Relaxed structures from a DFT study of these cases, among others:
- the etch reaction HfF4(s) + 2 Hacac(g) → HfF2(acac)2(g) + 2 HF(g) of bulk HfF4 (C2/c)
- the reaction Hf* + 4 F* + 2 Hacac(g) → HfF2(acac)2(g) + 2 HF(g) at the added Hf atom (originally bonded to 6 F) on HfF4(100) with one added HfF4 unit
- the reaction Hf(acac)* + F* + Sn(acac)2(g) → Hf(acac)2* + SnF(acac)(g) at the added Hf atom (originally bonded to 6 F) on HfF4(100) with one added HfF4 unit
- the reaction Hf* + 4 F* + 2 Sn(acac)2(g) → HfF2(acac)2(g) + 2 SnF(acac)(g) at the added Hf atom (originally bonded to 6 F) on HfF4(100) with one added HfF4 unit
- the reaction Hf(acac)2* + 2 F* → HfF2(acac)2(g) at the added Hf atom (originally bonded to 6 F) on HfF4(100) with one added HfF4 unit
- the reaction Hf* + 4 F* → HfF4(g) at the added Hf atom (originally bonded to 6 F) on HfF4(100) with one added HfF4 unit
- the added Hf atom (originally bonded to 6 F) carrying 2 acac (the surface has 2 F fewer) on HfF4(100) with one added HfF4 unit
- the added Hf atom (originally bonded to 6 F) carrying 1 acac (the surface has 1 F fewer) on HfF4(100) with one added HfF4 unit

They can include metastable forms and reference structures, such as a clean host or a free molecule. Learned potentials proposed many of the starting structures, and made any amorphous part.

A slab (C10F130H14Hf33O4), relaxed in r2SCAN+rVV10 with the first 54 atoms held:
191
Lattice="12.5099 0 0 -3.1301 12.1119 0 0 0 35" pbc="T T F"
F 6.862 3.337 6
F -0.847 4.198 6.009
F -0.958 9.393 6
F 3.844 10.254 6.009
F 12.185 1.041 6.611
F 3.534 3.062 6.595
F 4.365 7.097 6.611
F 8.224 9.118 6.595
F 9.27 5.714 6.898
F 1.45 11.769 6.898
F 7.005 0.626 7.086
F -0.815 6.682 7.086
F 9.272 3.13 7.294
F 1.452 9.186 7.294
Hf 7.364 2.529 7.61
Hf 10.753 4.718 7.566
Hf -0.456 8.585 7.61
Hf 2.933 10.774 7.566
F 1.586 2.205 8.095
F 6.276 8.261 8.095
F 4.196 5.037 8.199
F 8.885 11.093 8.199
F 5.468 2.561 8.308
F 10.158 8.617 8.308
F 11.482 2.902 8.389
F 3.661 8.958 8.389
Hf -0.117 1.059 8.47
Hf 3.429 3.119 8.461
Hf 4.573 7.115 8.47
Hf 8.118 9.175 8.461
F 7.421 4.031 8.985
F -0.319 5.206 9.028
F -0.399 10.087 8.985
F 4.371 11.262 9.028
F 1.973 4.347 9.243
F 6.662 10.404 9.243
F 10.512 0.708 9.254
F 3.602 1.217 9.28
F 8.157 1.512 9.276
F 6.129 6.044 9.302
F 2.691 6.764 9.254
F 8.292 7.274 9.28
F 0.337 7.568 9.277
F -1.691 12.1 9.302
F 9.638 5.04 9.384
F 1.818 11.096 9.384
F 0.243 1.979 10.409
F 4.248 3.604 10.396
Hf 7.881 5.522 10.368
Hf 1.084 5.927 10.354
F 4.932 8.034 10.409
F 8.938 9.661 10.396
Hf 0.06 11.578 10.368
Hf 5.774 11.983 10.354
F 7.154 0.313 11.399
F 6.276 4.609 11.405
F 2.776 5.401 11.43
F -0.67 6.386 11.405
F 0.87 9.956 11.428
F -1.533 10.659 11.416
F 7.46 11.45 11.427
F 4.673 0.381 11.498
F 2.289 0.928 11.511
F 9.448 1.505 11.53
F 8.647 3.913 11.467
F 0.603 4.212 11.468
F 9.352 6.458 11.487
F 6.971 6.978 11.52
F 1.604 7.56 11.519
F 5.296 10.259 11.455
F -0.009 0.391 12.343
Hf 0.915 2.269 12.323
Hf 4.389 4.429 12.311
Hf 5.6 8.332 12.34
Hf 9.068 10.483 12.325
F 2.78 3.089 12.358
F 4.681 6.45 12.37
F 7.473 9.134 12.371
F 5.185 2.584 12.714
F 11.433 2.58 12.722
F 3.597 8.634 12.713
F 9.869 8.623 12.718
F 10.315 4.753 13.043
Hf 5.973 0.72 13.107
F 7.554 2.083 13.075
Hf 9.435 2.861 13.135
Hf 10.643 6.763 13.092
Hf 1.607 8.938 13.125
F 2.539 10.821 13.105
F -0.255 8.105 13.169
F 0.231 10.341 13.827
F 4.028 0.63 13.928
F 5.72 4.764 13.912
F -0.232 5.728 13.893
F -2.147 10.809 13.92
F 4.522 11.88 13.9
F 1.611 1.223 13.998
F 0.917 3.583 13.969
F 3.196 4.845 14.029
F 8.696 6.564 13.959
F 1.936 6.981 13.971
F 6.314 7.284 14.03
F 5.569 9.667 13.951
F 7.831 10.924 14.015
F 9.748 1.005 14.08
F 8.094 4.164 14.05
F 10.199 3.242 15.042
Hf 1.406 5.275 15.027
F -1.783 7.454 15.032
Hf -0.613 11.771 15.026
F 6.126 1.457 15.055
Hf 7.17 5.691 15.082
F 2.21 9.218 15.052
Hf 6.085 11.316 15.119
F 1.204 11.328 15.942
F 5.365 6.052 16.096
F 0.428 6.806 16.051
F -0.924 9.948 16.11
F 4.334 10.582 16.081
F -2.399 12.043 16.065
F 8.355 0.777 16.233
F 2.255 3.728 16.209
F 6.732 3.942 16.21
F -0.166 4.403 16.198
F 8.931 5.229 16.2
F 6.775 9.688 16.198
F 2.859 1.174 16.361
F 2.697 6.098 16.433
F 7.525 7.219 16.417
F 7.522 12.029 16.459
Hf -0.95 8.065 16.935
Hf 6.896 2.014 16.989
Hf 10.461 4.096 16.99
F 3.684 8.358 16.951
F 9.566 8.539 16.993
F 11.283 2.188 17.125
F 4.883 2.448 17.091
Hf 2.519 10.203 17.088
F 8.755 2.95 17.302
F 1.055 8.744 17.281
F 6.162 0.136 17.435
F 10.903 6.147 17.389
Hf 4.192 6.602 17.723
Hf 12.197 0.435 17.782
Hf 2.991 2.744 17.842
F 1.055 2.002 17.911
Hf 7.64 8.733 17.901
F 4.16 4.588 18.001
F 8.688 10.533 18.108
F 5.94 7.347 18.329
F 0.925 10.897 18.393
F -1.669 11.783 18.606
F -1.016 8.42 18.789
F 3.321 9.995 18.796
F 6.814 2.268 18.862
F 10.62 4.045 18.866
F 6.392 9.803 18.884
F 3.512 1.232 19.015
F 8.421 7.799 19.35
F 2.285 3.67 19.352
F 3.261 6.832 19.351
F 11.387 0.723 19.47
Hf -0.12 11.493 20.084
H 4.628 11.75 20.393
O 1.773 12.003 20.81
H 1.252 7.237 20.887
O 0.471 9.741 20.929
H 7.773 10.59 20.872
O -1.889 10.723 20.906
H 7.072 1.013 21.269
C 2.768 11.342 21.264
C 4.08 12.047 21.294
O 2.454 0.895 21.362
C 1.542 9.248 21.455
H 8.705 9.288 21.61
C -2.855 11.194 21.592
H 1.418 3.297 21.729
C 2.678 10.006 21.674
C 8.439 10.34 21.704
C 1.467 7.801 21.796
C 1.387 1.214 22.017
H 3.561 9.524 22.067
C 0.316 0.353 22.183
H 2.391 7.434 22.234
H 4.679 11.742 22.152
H 0.631 7.637 22.479
C 1.378 2.598 22.569
H 7.898 10.529 22.63
H 11.961 0.694 22.732
H 0.495 2.796 23.171
H 2.282 2.76 23.159

A slab (C10F130H14Hf33O4), relaxed in r2SCAN+rVV10 with the first 54 atoms held:
191
Lattice="12.5099 0 0 -3.1301 12.1119 0 0 0 35" pbc="T T F"
F 6.862 3.337 6
F -0.847 4.198 6.009
F -0.958 9.393 6
F 3.844 10.254 6.009
F 12.185 1.041 6.611
F 3.534 3.062 6.595
F 4.365 7.097 6.611
F 8.224 9.118 6.595
F 9.27 5.714 6.898
F 1.45 11.769 6.898
F 7.005 0.626 7.086
F -0.815 6.682 7.086
F 9.272 3.13 7.294
F 1.452 9.186 7.294
Hf 7.364 2.529 7.61
Hf 10.753 4.718 7.566
Hf -0.456 8.585 7.61
Hf 2.933 10.774 7.566
F 1.586 2.205 8.095
F 6.276 8.261 8.095
F 4.196 5.037 8.199
F 8.885 11.093 8.199
F 5.468 2.561 8.308
F 10.158 8.617 8.308
F 11.482 2.902 8.389
F 3.661 8.958 8.389
Hf -0.117 1.059 8.47
Hf 3.429 3.119 8.461
Hf 4.573 7.115 8.47
Hf 8.118 9.175 8.461
F 7.421 4.031 8.985
F -0.319 5.206 9.028
F -0.399 10.087 8.985
F 4.371 11.262 9.028
F 1.973 4.347 9.243
F 6.662 10.404 9.243
F 10.512 0.708 9.254
F 3.602 1.217 9.28
F 8.157 1.512 9.276
F 6.129 6.044 9.302
F 2.691 6.764 9.254
F 8.292 7.274 9.28
F 0.337 7.568 9.277
F -1.691 12.1 9.302
F 9.638 5.04 9.384
F 1.818 11.096 9.384
F 0.243 1.979 10.409
F 4.248 3.604 10.396
Hf 7.881 5.522 10.368
Hf 1.084 5.927 10.354
F 4.932 8.034 10.409
F 8.938 9.661 10.396
Hf 0.06 11.578 10.368
Hf 5.774 11.983 10.354
F 7.156 0.308 11.404
F 6.277 4.608 11.405
F 2.777 5.401 11.428
F -0.671 6.385 11.407
F 0.867 9.957 11.432
F -1.534 10.661 11.417
F 7.461 11.452 11.425
F 4.672 0.382 11.5
F 2.289 0.93 11.51
F 9.45 1.508 11.526
F 8.649 3.916 11.47
F 0.603 4.213 11.466
F 9.353 6.457 11.487
F 6.972 6.979 11.518
F 1.6 7.558 11.525
F 5.298 10.258 11.453
F -0.009 0.392 12.343
Hf 0.916 2.269 12.323
Hf 4.389 4.428 12.309
Hf 5.599 8.334 12.339
Hf 9.067 10.485 12.325
F 2.78 3.09 12.36
F 4.683 6.449 12.369
F 7.473 9.136 12.372
F 5.183 2.583 12.714
F 11.433 2.579 12.721
F 3.596 8.632 12.711
F 9.869 8.624 12.719
Hf 5.971 0.719 13.11
F 7.556 2.078 13.068
Hf 9.436 2.858 13.134
F 10.314 4.753 13.052
Hf 10.642 6.765 13.092
Hf 1.609 8.94 13.135
F 2.538 10.819 13.101
F -0.255 8.106 13.175
F 0.23 10.34 13.834
F 4.034 0.623 13.942
F 5.72 4.76 13.91
F -0.233 5.736 13.897
F 5.563 9.671 13.948
F -2.15 10.808 13.921
F 4.507 11.875 13.923
F 1.614 1.223 13.998
F 0.91 3.591 13.96
F 3.195 4.853 14.024
F 8.696 6.561 13.955
F 1.941 6.984 13.977
F 6.318 7.286 14.024
F 7.829 10.933 14.009
F 9.742 0.999 14.073
F 8.091 4.155 14.051
F 10.196 3.232 15.046
Hf 1.404 5.281 15.023
F -1.787 7.454 15.036
Hf -0.621 11.764 15.033
F 6.133 1.475 15.052
Hf 7.171 5.689 15.074
F 2.217 9.218 15.06
Hf 6.086 11.315 15.123
F 1.191 11.315 15.967
F 5.357 6.067 16.071
F 0.437 6.828 16.055
F -0.942 9.946 16.107
F 4.361 10.566 16.122
F -2.409 12.045 16.073
F 8.354 0.791 16.223
F 2.254 3.707 16.162
F 6.729 3.953 16.218
F -0.162 4.414 16.199
F 8.935 5.22 16.193
F 6.82 9.675 16.152
F 2.854 1.168 16.358
F 7.533 7.21 16.408
F 2.688 6.073 16.454
F 7.507 12.03 16.474
Hf -0.956 8.067 16.936
Hf 6.897 2.022 16.984
Hf 10.465 4.091 16.99
F 3.664 8.345 17.001
F 9.566 8.551 17.001
F 11.294 2.191 17.127
F 4.877 2.42 17.054
Hf 2.53 10.214 17.13
F 8.753 2.953 17.324
F 1.028 8.793 17.306
F 6.182 0.141 17.437
F 10.901 6.147 17.384
Hf 4.204 6.576 17.724
Hf 12.181 0.421 17.809
Hf 2.988 2.749 17.799
F 1.069 1.964 17.924
Hf 7.619 8.724 17.884
F 4.212 4.557 17.965
F 8.634 10.528 18.137
F 5.965 7.276 18.331
F 0.944 10.994 18.431
F -1.691 11.708 18.583
F -1.021 8.398 18.803
F 6.3 9.754 18.793
F 6.764 2.307 18.857
F 10.638 4.052 18.868
F 3.27 9.984 18.851
F 3.502 1.283 19.029
F 2.23 3.778 19.222
F 8.423 7.817 19.347
F 3.311 6.738 19.381
F 11.408 0.776 19.492
Hf -0.195 11.492 20.067
O 0.719 9.791 20.789
H 1.671 7.228 20.881
O -1.785 10.472 20.91
O 1.816 0.902 21.01
H 0.433 3.08 20.972
H 6.505 1.819 21.225
O 4.359 0.214 21.284
H 8.542 8.995 21.284
C 0.394 8.786 21.515
C 2.147 1.996 21.576
C -1.943 9.444 21.661
C 4.518 1.401 21.766
C 1.481 7.806 21.789
C 3.471 2.299 21.928
C 1.029 2.937 21.874
H 2.407 8.337 22.011
C -0.895 8.596 22.005
C 5.914 1.75 22.143
C 9.178 9.212 22.144
H 1.387 3.897 22.238
H 3.679 3.261 22.372
H 0.376 2.479 22.621
H 1.219 7.125 22.596
H -1.1 7.733 22.62
H 8.803 10.128 22.604
H 6.347 0.945 22.739
H 5.974 2.694 22.679
H 9.12 8.385 22.848

A slab (C10F130H14Hf33O4), relaxed in r2SCAN+rVV10 with the first 54 atoms held:
191
Lattice="12.5099 0 0 -3.1301 12.1119 0 0 0 35" pbc="T T F"
F 6.862 3.337 6
F -0.847 4.198 6.009
F -0.958 9.393 6
F 3.844 10.254 6.009
F 12.185 1.041 6.611
F 3.534 3.062 6.595
F 4.365 7.097 6.611
F 8.224 9.118 6.595
F 9.27 5.714 6.898
F 1.45 11.769 6.898
F 7.005 0.626 7.086
F -0.815 6.682 7.086
F 9.272 3.13 7.294
F 1.452 9.186 7.294
Hf 7.364 2.529 7.61
Hf 10.753 4.718 7.566
Hf -0.456 8.585 7.61
Hf 2.933 10.774 7.566
F 1.586 2.205 8.095
F 6.276 8.261 8.095
F 4.196 5.037 8.199
F 8.885 11.093 8.199
F 5.468 2.561 8.308
F 10.158 8.617 8.308
F 11.482 2.902 8.389
F 3.661 8.958 8.389
Hf -0.117 1.059 8.47
Hf 3.429 3.119 8.461
Hf 4.573 7.115 8.47
Hf 8.118 9.175 8.461
F 7.421 4.031 8.985
F -0.319 5.206 9.028
F -0.399 10.087 8.985
F 4.371 11.262 9.028
F 1.973 4.347 9.243
F 6.662 10.404 9.243
F 10.512 0.708 9.254
F 3.602 1.217 9.28
F 8.157 1.512 9.276
F 6.129 6.044 9.302
F 2.691 6.764 9.254
F 8.292 7.274 9.28
F 0.337 7.568 9.277
F -1.691 12.1 9.302
F 9.638 5.04 9.384
F 1.818 11.096 9.384
F 0.243 1.979 10.409
F 4.248 3.604 10.396
Hf 7.881 5.522 10.368
Hf 1.084 5.927 10.354
F 4.932 8.034 10.409
F 8.938 9.661 10.396
Hf 0.06 11.578 10.368
Hf 5.774 11.983 10.354
F 7.156 0.307 11.404
F 6.277 4.608 11.405
F 2.777 5.401 11.428
F -0.671 6.385 11.407
F 0.868 9.957 11.431
F -1.534 10.661 11.417
F 7.461 11.451 11.426
F 4.672 0.383 11.5
F 2.289 0.929 11.51
F 9.45 1.507 11.526
F 8.65 3.916 11.47
F 0.603 4.212 11.466
F 9.354 6.457 11.487
F 6.972 6.979 11.518
F 1.6 7.558 11.525
F 5.298 10.257 11.454
F -0.009 0.392 12.343
Hf 0.915 2.269 12.323
Hf 4.389 4.428 12.309
Hf 5.599 8.334 12.338
Hf 9.067 10.484 12.325
F 2.78 3.09 12.359
F 4.684 6.449 12.369
F 7.473 9.136 12.374
F 5.183 2.583 12.713
F 11.433 2.58 12.721
F 3.596 8.631 12.712
F 9.869 8.623 12.719
Hf 5.971 0.719 13.11
F 7.555 2.078 13.066
Hf 9.436 2.858 13.134
F 10.314 4.753 13.053
Hf 10.642 6.765 13.092
Hf 1.609 8.941 13.134
F 2.539 10.82 13.1
F -0.255 8.106 13.176
F 0.23 10.341 13.831
F 4.036 0.624 13.943
F 5.721 4.76 13.909
F -0.233 5.735 13.897
F 5.563 9.671 13.949
F -2.151 10.808 13.921
F 4.507 11.876 13.923
F 1.614 1.222 13.997
F 0.911 3.59 13.961
F 3.195 4.851 14.024
F 8.695 6.56 13.954
F 1.941 6.983 13.975
F 6.318 7.286 14.025
F 7.829 10.932 14.011
F 9.741 0.999 14.074
F 8.091 4.153 14.053
F 10.198 3.232 15.046
Hf 1.404 5.281 15.022
F -1.789 7.452 15.037
Hf -0.62 11.764 15.033
F 6.134 1.477 15.052
Hf 7.171 5.689 15.074
F 2.215 9.218 15.059
Hf 6.085 11.315 15.123
F 1.19 11.314 15.967
F 5.357 6.067 16.071
F 0.436 6.827 16.053
F -0.94 9.943 16.105
F 4.358 10.566 16.12
F -2.405 12.044 16.076
F 8.354 0.79 16.225
F 2.254 3.71 16.167
F 6.73 3.955 16.22
F -0.161 4.413 16.2
F 8.937 5.222 16.193
F 6.815 9.675 16.158
F 2.856 1.172 16.354
F 7.533 7.211 16.408
F 2.689 6.076 16.45
F 7.508 12.03 16.474
Hf -0.956 8.066 16.937
Hf 6.897 2.022 16.984
Hf 10.466 4.091 16.99
F 3.664 8.347 17
F 9.566 8.552 17.001
F 11.293 2.19 17.127
F 4.879 2.423 17.056
Hf 2.529 10.213 17.131
F 8.753 2.953 17.322
F 1.029 8.789 17.306
F 6.179 0.142 17.436
F 10.902 6.147 17.386
Hf 4.204 6.578 17.722
Hf 12.182 0.423 17.809
Hf 2.989 2.747 17.8
F 1.07 1.966 17.92
Hf 7.619 8.725 17.884
F 4.207 4.559 17.965
F 8.635 10.529 18.138
F 5.965 7.278 18.33
F 0.944 10.986 18.429
F -1.692 11.713 18.59
F -1.023 8.399 18.804
F 6.304 9.752 18.8
F 6.767 2.303 18.857
F 10.635 4.052 18.868
F 3.274 9.986 18.85
F 3.503 1.271 19.019
F 2.239 3.763 19.235
F 8.421 7.809 19.344
F 3.312 6.742 19.379
F 11.416 0.78 19.494
Hf -0.19 11.49 20.069
H 1.575 7.177 20.834
O 0.706 9.776 20.783
O -1.79 10.49 20.918
O 1.856 0.911 21.033
H 0.418 3.011 21.065
H 6.604 1.627 21.217
O 4.394 0.191 21.264
H 8.568 8.863 21.307
C 0.369 8.771 21.504
C 2.215 2.009 21.575
C 4.579 1.379 21.735
C 1.434 7.761 21.747
C -1.957 9.464 21.67
C 3.549 2.298 21.894
C 1.118 2.966 21.899
H 2.383 8.26 21.939
C -0.918 8.603 22.01
C 5.982 1.7 22.112
H 1.5 3.959 22.123
C 9.161 9.233 22.147
H 3.779 3.262 22.323
H 6.077 2.694 22.542
H 8.722 10.179 22.464
H 1.175 7.087 22.561
H -1.132 7.741 22.622
H 6.347 0.95 22.817
H 0.57 2.586 22.766
H 9.122 8.502 22.951

A slab (C10F130H14Hf33O4), relaxed in r2SCAN+rVV10 with the first 54 atoms held:
191
Lattice="12.5099 0 0 -3.1301 12.1119 0 0 0 35" pbc="T T F"
F 6.862 3.337 6
F -0.847 4.198 6.009
F -0.958 9.393 6
F 3.844 10.254 6.009
F 12.185 1.041 6.611
F 3.534 3.062 6.595
F 4.365 7.097 6.611
F 8.224 9.118 6.595
F 9.27 5.714 6.898
F 1.45 11.769 6.898
F 7.005 0.626 7.086
F -0.815 6.682 7.086
F 9.272 3.13 7.294
F 1.452 9.186 7.294
Hf 7.364 2.529 7.61
Hf 10.753 4.718 7.566
Hf -0.456 8.585 7.61
Hf 2.933 10.774 7.566
F 1.586 2.205 8.095
F 6.276 8.261 8.095
F 4.196 5.037 8.199
F 8.885 11.093 8.199
F 5.468 2.561 8.308
F 10.158 8.617 8.308
F 11.482 2.902 8.389
F 3.661 8.958 8.389
Hf -0.117 1.059 8.47
Hf 3.429 3.119 8.461
Hf 4.573 7.115 8.47
Hf 8.118 9.175 8.461
F 7.421 4.031 8.985
F -0.319 5.206 9.028
F -0.399 10.087 8.985
F 4.371 11.262 9.028
F 1.973 4.347 9.243
F 6.662 10.404 9.243
F 10.512 0.708 9.254
F 3.602 1.217 9.28
F 8.157 1.512 9.276
F 6.129 6.044 9.302
F 2.691 6.764 9.254
F 8.292 7.274 9.28
F 0.337 7.568 9.277
F -1.691 12.1 9.302
F 9.638 5.04 9.384
F 1.818 11.096 9.384
F 0.243 1.979 10.409
F 4.248 3.604 10.396
Hf 7.881 5.522 10.368
Hf 1.084 5.927 10.354
F 4.932 8.034 10.409
F 8.938 9.661 10.396
Hf 0.06 11.578 10.368
Hf 5.774 11.983 10.354
F 7.155 0.309 11.401
F 6.277 4.608 11.404
F 2.776 5.401 11.429
F -0.672 6.387 11.401
F 0.87 9.957 11.43
F -1.535 10.66 11.417
F 7.46 11.451 11.428
F 4.671 0.382 11.501
F 2.288 0.929 11.51
F 9.45 1.506 11.528
F 8.649 3.916 11.471
F 0.602 4.213 11.467
F 9.354 6.458 11.484
F 6.972 6.979 11.519
F 1.6 7.559 11.523
F 5.297 10.258 11.456
F -0.011 0.392 12.344
Hf 0.915 2.269 12.322
Hf 4.389 4.428 12.309
Hf 5.599 8.334 12.34
Hf 9.067 10.484 12.326
F 2.78 3.09 12.356
F 4.682 6.45 12.368
F 7.472 9.136 12.373
F 5.184 2.583 12.714
F 11.433 2.58 12.722
F 3.597 8.633 12.713
F 9.868 8.623 12.719
F 10.315 4.753 13.049
Hf 5.973 0.719 13.109
F 7.555 2.08 13.067
Hf 9.436 2.858 13.136
Hf 10.643 6.763 13.086
Hf 1.608 8.941 13.133
F 2.542 10.82 13.104
F -0.256 8.108 13.174
F 0.231 10.348 13.826
F 4.039 0.628 13.944
F 5.721 4.762 13.908
F -0.228 5.733 13.887
F -2.151 10.81 13.92
F 4.516 11.878 13.913
F 1.617 1.223 13.994
F 0.914 3.587 13.965
F 3.197 4.847 14.026
F 8.694 6.56 13.951
F 1.944 6.982 13.97
F 6.316 7.285 14.024
F 5.566 9.667 13.956
F 7.826 10.923 14.019
F 9.744 1.001 14.079
F 8.093 4.155 14.054
F 10.197 3.237 15.047
Hf 1.406 5.28 15.021
F -1.787 7.445 15.029
Hf -0.618 11.77 15.031
F 6.137 1.471 15.053
Hf 7.17 5.691 15.075
F 2.201 9.217 15.06
Hf 6.082 11.315 15.126
F 0.436 6.825 16.045
F 1.186 11.319 15.974
F 5.359 6.063 16.076
F -0.937 9.946 16.094
F 4.336 10.578 16.105
F -2.404 12.05 16.069
F 8.354 0.786 16.231
F 2.251 3.723 16.186
F 6.73 3.952 16.215
F -0.168 4.416 16.196
F 8.935 5.228 16.197
F 6.775 9.686 16.204
F 2.854 1.178 16.354
F 2.693 6.089 16.441
F 7.527 7.217 16.404
F 7.513 12.032 16.47
Hf -0.957 8.069 16.917
Hf 6.895 2.022 16.984
Hf 10.462 4.097 16.992
F 3.666 8.354 16.988
F 9.563 8.553 16.964
F 11.282 2.194 17.135
F 4.878 2.431 17.059
Hf 2.524 10.212 17.134
F 8.751 2.955 17.318
F 1.029 8.778 17.303
F 6.172 0.147 17.444
F 10.906 6.155 17.387
Hf 4.201 6.588 17.721
Hf 12.186 0.432 17.802
Hf 2.991 2.745 17.815
F 1.061 1.99 17.913
Hf 7.643 8.721 17.896
F 4.192 4.57 17.97
F 8.671 10.528 18.116
F 5.958 7.307 18.325
F 0.947 10.957 18.444
F -1.672 11.753 18.575
F -1.05 8.439 18.775
F 3.294 9.99 18.843
F 6.769 2.312 18.857
F 10.624 4.064 18.87
F 6.395 9.746 18.907
F 3.507 1.258 19.02
F 2.271 3.726 19.287
F 8.47 7.762 19.31
F 3.289 6.763 19.366
F 11.422 0.756 19.494
Hf -0.201 11.471 20.073
H 1.294 7.107 20.641
O 0.546 9.704 20.814
O -1.901 10.571 20.854
H 6.791 1.499 21.073
H 8.24 9.762 21.143
O 4.527 0.06 21.166
O 2.017 0.901 21.154
H 0.826 3.207 21.273
C 0.09 8.659 21.406
C -2.19 9.5 21.494
C 1.07 7.558 21.611
C 4.803 1.201 21.691
C 2.472 1.959 21.715
C -1.237 8.533 21.806
C 8.896 9.364 21.916
C 6.239 1.426 22.014
C 3.833 2.164 21.961
H 2.013 7.964 21.98
C 1.448 2.957 22.134
H 8.634 8.333 22.139
H 0.689 6.79 22.28
H -1.551 7.629 22.305
H 4.139 3.087 22.43
H 6.632 0.56 22.548
H 1.897 3.86 22.54
H 6.396 2.333 22.591
H 8.744 9.974 22.812
H 0.796 2.498 22.882

A molecule (C10F2H14HfO4), relaxed in r2SCAN+rVV10:
31
C10F2H14HfO4
Hf -0.206 -1.817 0.426
F 1.055 -3.254 0.311
F -1.737 -2.752 1.096
O 0.261 -1.072 2.316
C 0.965 -0.104 2.772
C 0.872 0.116 4.247
C 1.78 0.7 1.98
C 1.957 0.498 0.602
C 2.912 1.358 -0.167
O 1.355 -0.401 -0.061
H 1.497 0.938 4.586
H 1.159 -0.802 4.762
H -0.17 0.311 4.51
H 2.34 1.49 2.459
H 3.679 0.721 -0.612
H 3.383 2.118 0.45
H 2.379 1.832 -0.993
O -1.404 -0.035 0.163
C -1.833 0.587 -0.856
C -2.545 1.878 -0.591
C -1.686 0.121 -2.172
C -1.101 -1.102 -2.489
C -1.039 -1.578 -3.904
O -0.597 -1.896 -1.62
H -2.87 2.373 -1.503
H -1.885 2.54 -0.027
H -3.409 1.679 0.045
H -2.089 0.719 -2.976
H -1.488 -0.875 -4.601
H -1.543 -2.543 -3.977
H 0.005 -1.748 -4.174
